Relaxed surfaces of CsRbCd2Br6 (R32)

Miller indices refer to the conventional cell with roughly a = 7.7 Å, c = 19.0 Å. A slab's termination, or an adsorbate's site, needn't be the most stable one. Unless it was free, the lattice is the bulk crystal's, which may come from another functional.

A (01-12) slab (18 Br, 6 Cd, 3 Cs and 3 Rb atoms), relaxed in r2SCAN+rVV10 with the first 10 atoms held:
30
Lattice="7.6821 0 0 0 7.773 0 0 0 30.3134" pbc="T T F"
Br 1.925 5.69 13.731
Br 5.822 6.025 13.654
Cd 3.711 0 13.933
Cd 7.537 3.887 13.923
Br 1.641 1.803 14.125
Br 5.427 2.139 14.203
Cs 7.499 0 16.66
Rb 3.658 3.887 16.66
Br 7.499 4.167 16.66
Br 3.658 7.382 16.66
Br 5.977 1.181 7.877
Br 2.153 2.781 7.85
Br 5.768 5.351 8.371
Br 1.845 6.422 8.398
Cd 3.509 0.545 8.513
Cd 7.369 3.406 8.501
Rb 7.519 7.497 10.99
Cs 3.743 4.102 11.081
Br 3.92 0.407 11.194
Br 7.657 3.322 11.196
Br 1.779 1.976 19.092
Br 5.552 1.974 19.09
Cd 3.667 0.01 19.467
Cd 7.508 3.872 19.466
Br 5.602 5.843 19.484
Br 1.715 5.858 19.495
Rb 7.49 0.176 21.507
Cs 3.662 3.834 21.787
Br 7.503 3.627 22.145
Br 3.676 0.159 22.15

A (01-12) slab (18 Br, 6 Cd, 3 Cs and 3 Rb atoms), relaxed in r2SCAN+rVV10 with the first 16 atoms held:
30
Lattice="7.6821 0 0 0 7.773 0 0 0 32.7813" pbc="T T F"
Br 5.822 6.025 13.384
Br 1.925 5.69 13.462
Cd 3.711 0 13.664
Cd 7.537 3.887 13.654
Br 1.641 1.803 13.856
Br 5.427 2.139 13.933
Cs 7.499 0 16.391
Rb 3.658 3.887 16.391
Br 7.499 4.167 16.391
Br 3.658 7.382 16.391
Br 1.889 2.139 18.848
Br 5.675 1.803 18.925
Cd 3.605 0 19.117
Cd 7.461 3.887 19.128
Br 5.391 5.69 19.32
Br 1.494 6.025 19.397
Br 4.58 5.345 7.848
Br 0.874 0.57 7.995
Cd 2.947 7.09 8.4
Br 3.793 0.221 10.845
Br 7.572 3.67 10.974
Cs 3.815 3.845 11.062
Rb 7.575 0.207 11.253
Rb 7.423 0.207 21.529
Cs 3.501 3.845 21.719
Br 7.426 3.67 21.807
Br 3.523 0.221 21.936
Cd 4.369 7.09 24.381
Br 6.442 0.57 24.786
Br 2.736 5.345 24.934
